Relaxed structures from a DFT study of the reaction MoO2F* → MoO2* + F* on Mo(110) precovered with 10.7 O per nm²

They can include metastable forms and reference structures, such as a clean host or a free molecule. Learned potentials proposed many of the starting structures, and made any amorphous part.

A slab (Mo64O12), relaxed in rev-vdW-DF2 with the first 32 atoms held:
76
Lattice="10.9074 0 0 -3.6358 10.2836 0 0 0 22.5" pbc="T T F"
Mo 0 0 6
Mo 2.727 0 6
Mo 5.454 0 6
Mo 8.181 0 6
Mo -0.909 2.571 6
Mo 1.818 2.571 6
Mo 4.545 2.571 6
Mo 7.272 2.571 6
Mo -1.818 5.142 6
Mo 0.909 5.142 6
Mo 3.636 5.142 6
Mo 6.363 5.142 6
Mo -2.727 7.713 6
Mo 0 7.713 6
Mo 2.727 7.713 6
Mo 5.454 7.713 6
Mo 0.909 1.285 8.226
Mo 3.636 1.285 8.226
Mo 6.363 1.285 8.226
Mo 9.089 1.285 8.226
Mo 0 3.856 8.226
Mo 2.727 3.856 8.226
Mo 5.454 3.856 8.226
Mo 8.181 3.856 8.226
Mo -0.909 6.427 8.226
Mo 1.818 6.427 8.226
Mo 4.545 6.427 8.226
Mo 7.272 6.427 8.226
Mo -1.818 8.998 8.226
Mo 0.909 8.998 8.226
Mo 3.636 8.998 8.226
Mo 6.363 8.998 8.226
Mo 5.41 0.003 10.425
Mo 5.47 7.695 10.436
Mo 10.868 0.002 10.487
Mo -0.859 2.539 10.502
Mo 4.587 2.549 10.46
Mo 1.873 2.556 10.454
Mo 7.315 2.554 10.478
Mo -1.737 5.149 10.465
Mo 0.993 5.149 10.46
Mo 3.72 5.131 10.467
Mo 6.438 5.138 10.475
Mo -2.713 7.71 10.483
Mo 0.022 7.73 10.472
Mo 2.747 7.718 10.459
Mo -0.957 10.276 10.451
Mo 4.499 10.282 10.517
Mo 3.506 8.956 12.587
Mo 3.277 1.181 12.677
Mo 6.029 1.188 12.687
Mo 0.427 3.839 12.673
Mo 3.17 3.833 12.691
Mo 5.852 3.867 12.688
Mo 8.587 3.897 12.668
Mo -0.764 6.35 12.725
Mo 1.956 6.33 12.664
Mo 4.653 6.404 12.729
Mo 7.405 6.375 12.744
Mo -1.873 8.918 12.674
Mo 0.836 8.9 12.653
Mo 6.282 8.884 12.667
Mo 0.563 1.174 12.819
Mo 8.687 1.274 12.867
O 1.861 2.476 13.673
O 4.574 2.471 13.662
O 7.284 2.511 13.697
O -0.93 2.746 13.739
O 10.057 0.22 13.864
O 0.603 5.451 13.898
O 3.266 5.453 13.904
O 6.008 5.451 13.921
O 8.757 5.459 13.946
O -0.485 8.032 13.878
O 4.77 8.104 13.868
O 7.662 8.063 13.885
